Relaxed crystal structures

Li2Te (Fm-3m), relaxed in r2SCAN:
{"group": "Fm-3m", "cell": {"a": 6.516}, "sites": [["Li", "8c", 0.25, 0.25, 0.25], ["Te", "4a", 0, 0, 0]]}

SrTe (Fm-3m), relaxed in r2SCAN:
{"group": "Fm-3m", "cell": {"a": 6.706}, "sites": [["Sr", "4a", 0, 0, 0], ["Te", "4b", 0.5, 0.5, 0.5]]}

BaTe (Fm-3m), relaxed in r2SCAN:
{"group": "Fm-3m", "cell": {"a": 7.063}, "sites": [["Ba", "4a", 0, 0, 0], ["Te", "4b", 0.5, 0.5, 0.5]]}

Cs2Te (Fm-3m), relaxed in r2SCAN:
{"group": "Fm-3m", "cell": {"a": 8.963}, "sites": [["Cs", "8c", 0.25, 0.25, 0.25], ["Te", "4a", 0, 0, 0]]}

RaTe (Fm-3m), relaxed in r2SCAN:
{"group": "Fm-3m", "cell": {"a": 7.265}, "sites": [["Ra", "4a", 0, 0, 0], ["Te", "4b", 0.5, 0.5, 0.5]]}

MgTe (Fm-3m), relaxed in r2SCAN:
{"group": "Fm-3m", "cell": {"a": 5.95}, "sites": [["Mg", "4a", 0, 0, 0], ["Te", "4b", 0.5, 0.5, 0.5]]}

Cs2HgTe (Fm-3m), relaxed in r2SCAN:
{"group": "Fm-3m", "cell": {"a": 8.998}, "sites": [["Cs", "8c", 0.25, 0.25, 0.25], ["Te", "4a", 0, 0, 0], ["Hg", "4b", 0.5, 0.5, 0.5]]}

K2HgTe (Fm-3m), relaxed in r2SCAN:
{"group": "Fm-3m", "cell": {"a": 8.295}, "sites": [["K", "8c", 0.25, 0.25, 0.25], ["Te", "4a", 0, 0, 0], ["Hg", "4b", 0.5, 0.5, 0.5]]}

GeTe (Fm-3m), relaxed in r2SCAN:
{"group": "Fm-3m", "cell": {"a": 5.976}, "sites": [["Ge", "4a", 0, 0, 0], ["Te", "4b", 0.5, 0.5, 0.5]]}
